Relaxed structures from a DFT study of SiI2CH3 adsorbed on Si-terminated Mo3Si(110)

They can include metastable forms and reference structures, such as a clean host or a free molecule. Learned potentials proposed many of the starting structures, and made any amorphous part.

A slab (CH3I2Mo48Si25), relaxed in rev-vdW-DF2 with the first 32 atoms held:
79
Lattice="11.9807 0 0 -3.9936 11.2955 0 0 0 25" pbc="T T F"
Si 5.99 0 6
Si 9.984 1.412 6
Si 1.997 2.824 6
Si 5.99 4.236 6
Si -1.997 5.648 6
Si 1.997 7.06 6
Si 5.99 8.472 6
Si -1.997 9.884 6
Mo 0.499 0.706 6.865
Mo 3.494 0.706 6.865
Mo -0.499 3.53 6.865
Mo 8.486 3.53 6.865
Mo 4.493 6.354 6.865
Mo 7.488 6.354 6.865
Mo 0.499 9.178 6.865
Mo 3.494 9.178 6.865
Mo 7.987 0.706 7.729
Mo 5.99 2.118 7.729
Mo 3.994 3.53 7.729
Mo 1.997 4.942 7.729
Mo 0 6.354 7.729
Mo -1.997 7.766 7.729
Mo 7.987 9.178 7.729
Mo 5.99 10.589 7.729
Mo 1.498 2.118 8.594
Mo 10.483 2.118 8.594
Mo 6.489 4.942 8.594
Mo 9.485 4.942 8.594
Mo 2.496 7.766 8.594
Mo 5.491 7.766 8.594
Mo -1.498 10.589 8.594
Mo 1.498 10.589 8.594
Si 0.014 0.02 9.436
Si 3.992 1.397 9.436
Si 8.005 2.83 9.442
Si -0.013 4.229 9.436
Si 3.999 5.655 9.424
Si 7.986 7.062 9.446
Si 0 8.491 9.442
Si 3.996 9.883 9.446
Mo 9.454 0.608 10.33
Mo 6.579 0.771 10.323
Mo 5.435 3.439 10.315
Mo 2.559 3.619 10.316
Mo 1.431 6.271 10.315
Mo -1.466 6.46 10.323
Mo -2.578 9.116 10.33
Mo 6.55 9.263 10.278
Mo 5.988 6.339 11.142
Mo 3.98 7.759 11.142
Mo 2.009 0.724 11.158
Mo 0.013 2.135 11.157
Mo 9.992 3.539 11.159
Mo 7.99 4.945 11.164
Mo 1.999 9.182 11.164
Mo 0.006 10.6 11.159
Mo 4.457 2.061 12.113
Mo 7.564 2.199 12.093
Mo 0.457 4.889 12.113
Mo 3.542 5.009 12.096
Mo -0.449 7.864 12.093
Mo 8.394 7.65 12.213
Mo 4.415 10.464 12.213
Mo 7.558 10.689 12.203
Si 6.023 8.518 12.578
Si 6.036 0.086 12.692
Si 9.949 1.354 12.692
Si 2.046 2.893 12.691
Si 5.953 4.171 12.686
Si -1.931 5.719 12.692
Si 1.948 7.003 12.686
Si -2.04 9.832 12.692
Si 7.302 10.324 14.627
I 8.061 7.804 15.168
I 4.673 10.201 15.167
H 11.582 0.988 16.097
C 7.951 11.245 16.138
H -2.929 11.257 16.097
H 7.631 10.788 17.084

A slab (CH3I2Mo48Si25), relaxed in rev-vdW-DF2 with the first 32 atoms held:
79
Lattice="11.9807 0 0 -3.9936 11.2955 0 0 0 25" pbc="T T F"
Si 5.99 0 6
Si 9.984 1.412 6
Si 1.997 2.824 6
Si 5.99 4.236 6
Si -1.997 5.648 6
Si 1.997 7.06 6
Si 5.99 8.472 6
Si -1.997 9.884 6
Mo 0.499 0.706 6.865
Mo 3.494 0.706 6.865
Mo -0.499 3.53 6.865
Mo 8.486 3.53 6.865
Mo 4.493 6.354 6.865
Mo 7.488 6.354 6.865
Mo 0.499 9.178 6.865
Mo 3.494 9.178 6.865
Mo 7.987 0.706 7.729
Mo 5.99 2.118 7.729
Mo 3.994 3.53 7.729
Mo 1.997 4.942 7.729
Mo 0 6.354 7.729
Mo -1.997 7.766 7.729
Mo 7.987 9.178 7.729
Mo 5.99 10.589 7.729
Mo 1.498 2.118 8.594
Mo 10.483 2.118 8.594
Mo 6.489 4.942 8.594
Mo 9.485 4.942 8.594
Mo 2.496 7.766 8.594
Mo 5.491 7.766 8.594
Mo -1.498 10.589 8.594
Mo 1.498 10.589 8.594
Si 0.004 0.011 9.438
Si 3.992 1.398 9.441
Si 7.992 2.829 9.447
Si -0.01 4.226 9.434
Si 4.009 5.657 9.44
Si 7.972 7.05 9.443
Si 0.006 8.481 9.431
Si 3.986 9.877 9.437
Mo 9.41 0.64 10.3
Mo 6.568 0.777 10.319
Mo 5.459 3.431 10.322
Mo 2.562 3.616 10.314
Mo 1.437 6.266 10.319
Mo -1.442 6.438 10.319
Mo -2.562 9.09 10.317
Mo 6.521 9.271 10.32
Mo 0.007 2.128 11.149
Mo 1.993 9.168 11.146
Mo 1.999 0.705 11.155
Mo 9.981 3.532 11.162
Mo 7.989 4.946 11.171
Mo 5.988 6.357 11.168
Mo 3.984 7.758 11.16
Mo -0.004 10.578 11.15
Mo 4.44 2.026 12.089
Mo 0.455 4.88 12.103
Mo 3.534 4.997 12.115
Mo 8.432 7.712 12.116
Mo -0.455 7.828 12.105
Mo 7.553 10.671 12.075
Mo 7.573 2.229 12.21
Mo 4.401 10.486 12.212
Si 9.965 1.321 12.645
Si 6.013 0.049 12.676
Si 2.046 2.884 12.684
Si 5.927 4.171 12.689
Si -1.956 5.715 12.692
Si 1.954 7.005 12.697
Si 6.024 8.549 12.705
Si -2.039 9.821 12.689
Si 4.424 10.784 14.697
I 7.816 2.09 15.131
H 6.718 11.148 15.614
I 2.477 9.638 15.873
C 5.83 10.586 15.943
H 6.094 9.518 16
H 5.53 10.93 16.942

A slab (CH3I2Mo48Si25), relaxed in rev-vdW-DF2 with the first 32 atoms held:
79
Lattice="11.9807 0 0 -3.9936 11.2955 0 0 0 25" pbc="T T F"
Si 5.99 0 6
Si 9.984 1.412 6
Si 1.997 2.824 6
Si 5.99 4.236 6
Si -1.997 5.648 6
Si 1.997 7.06 6
Si 5.99 8.472 6
Si -1.997 9.884 6
Mo 0.499 0.706 6.865
Mo 3.494 0.706 6.865
Mo -0.499 3.53 6.865
Mo 8.486 3.53 6.865
Mo 4.493 6.354 6.865
Mo 7.488 6.354 6.865
Mo 0.499 9.178 6.865
Mo 3.494 9.178 6.865
Mo 7.987 0.706 7.729
Mo 5.99 2.118 7.729
Mo 3.994 3.53 7.729
Mo 1.997 4.942 7.729
Mo 0 6.354 7.729
Mo -1.997 7.766 7.729
Mo 7.987 9.178 7.729
Mo 5.99 10.589 7.729
Mo 1.498 2.118 8.594
Mo 10.483 2.118 8.594
Mo 6.489 4.942 8.594
Mo 9.485 4.942 8.594
Mo 2.496 7.766 8.594
Mo 5.491 7.766 8.594
Mo -1.498 10.589 8.594
Mo 1.498 10.589 8.594
Si 0.013 0.006 9.441
Si 3.987 1.403 9.431
Si 7.993 2.837 9.434
Si -0.009 4.228 9.438
Si 3.998 5.666 9.443
Si 7.984 7.054 9.447
Si 0.004 8.481 9.438
Si 3.99 9.867 9.44
Mo 9.425 0.615 10.314
Mo 6.551 0.792 10.319
Mo 5.43 3.449 10.319
Mo 2.556 3.621 10.317
Mo 1.42 6.293 10.321
Mo -1.46 6.446 10.3
Mo -2.537 9.081 10.319
Mo 6.572 9.241 10.322
Mo 9.976 3.519 11.149
Mo 0.008 10.596 11.146
Mo 2.006 0.714 11.151
Mo 0.002 2.116 11.155
Mo 7.984 4.944 11.162
Mo 5.987 6.351 11.171
Mo 3.989 7.767 11.168
Mo 2.001 9.19 11.161
Mo 4.449 2.056 12.105
Mo 7.531 2.18 12.103
Mo 0.445 4.854 12.077
Mo 3.526 5.011 12.116
Mo 4.454 10.534 12.115
Mo 7.557 10.67 12.089
Mo 8.409 7.648 12.208
Mo -0.432 7.886 12.213
Si -1.917 5.697 12.645
Si 6.028 0.058 12.697
Si 9.944 1.346 12.684
Si 2.042 2.885 12.689
Si 5.941 4.175 12.692
Si 1.935 7.002 12.705
Si 6.03 8.553 12.689
Si -2.036 9.847 12.677
Si -0.706 7.764 14.697
I 8.618 7.463 15.129
H -0.282 5.483 15.607
C -0.05 6.506 15.942
I -0.293 9.991 15.866
H 1.045 6.614 16
H -0.478 6.667 16.941
